Relaxed surfaces of InVO4 (Pnma)

Miller indices refer to the conventional cell with roughly a = 9.2 Å, b = 6.8 Å, c = 5.3 Å. A slab's termination, or an adsorbate's site, needn't be the most stable one. Unless it was free, the lattice is the bulk crystal's, which may come from another functional.

A (201) slab (12 In, 48 O and 12 V atoms), relaxed in r2SCAN+rVV10:
72
Lattice="6.6603 0 0 0 13.9814 0 0 0 25.0313" pbc="T T F"
O 5.494 8.482 6.595
O 3.469 10.096 7.346
O 3.195 7.14 7.459
O 0.444 6.548 7.618
V 4.294 8.566 7.608
O 1.733 2.678 8.306
In 3.67 11.777 8.364
O 4.963 13.289 8.352
V 1.782 6.716 8.455
O 5.096 2.243 8.755
O 1.809 12.669 8.899
In 0.168 3.632 9.105
In 3.362 3.507 9.155
O 1.94 5.206 9.298
O 4.892 8.627 9.287
V 5.056 0.62 9.496
O 1.648 8.158 9.538
O 5.08 4.721 9.702
O 0.238 10.862 10.272
O 3.063 10.858 10.297
V 1.601 11.828 10.342
O 6.406 0.441 10.467
O 3.714 0.541 10.484
In 6.62 8.767 10.637
In 3.289 8.752 10.803
O 3.669 6.68 11.118
O 3.094 3.217 11.245
O 0.36 3.251 11.187
V 5.015 5.725 11.218
O 6.348 6.709 11.157
O 1.653 12.786 11.83
O 5.007 9.453 11.851
V 1.706 3.086 12.143
O 1.644 8.968 12.189
O 4.993 12.548 12.249
In 6.653 0.005 12.527
In 3.323 13.976 12.504
O 1.663 1.433 12.782
O 4.974 5.013 12.842
V 5.036 10.895 12.888
O 4.983 1.195 13.201
O 1.677 4.528 13.18
V 1.685 8.257 13.813
O 3.691 10.73 13.844
O 6.424 10.764 13.787
O 0.339 7.301 13.913
O 3.018 7.273 13.874
In 6.619 5.229 14.229
In 3.29 5.214 14.395
O 0.383 13.441 14.547
O 3.076 13.54 14.564
V 4.932 2.153 14.689
O 6.393 3.124 14.734
O 3.568 3.12 14.759
O 1.75 9.261 15.329
O 4.978 5.823 15.493
V 1.726 13.361 15.535
O 1.562 5.354 15.744
O 5.27 8.775 15.733
In 3.498 10.349 15.926
In 0.032 10.474 15.876
O 5.139 1.313 16.132
O 1.766 11.739 16.276
V 5.113 7.265 16.576
O 1.633 0.693 16.679
In 0.34 2.204 16.667
O 5.063 11.304 16.725
V 0.964 5.415 17.423
O 3.774 7.434 17.413
O 6.525 6.841 17.573
O 0.139 3.886 17.685
O 2.164 5.499 18.436
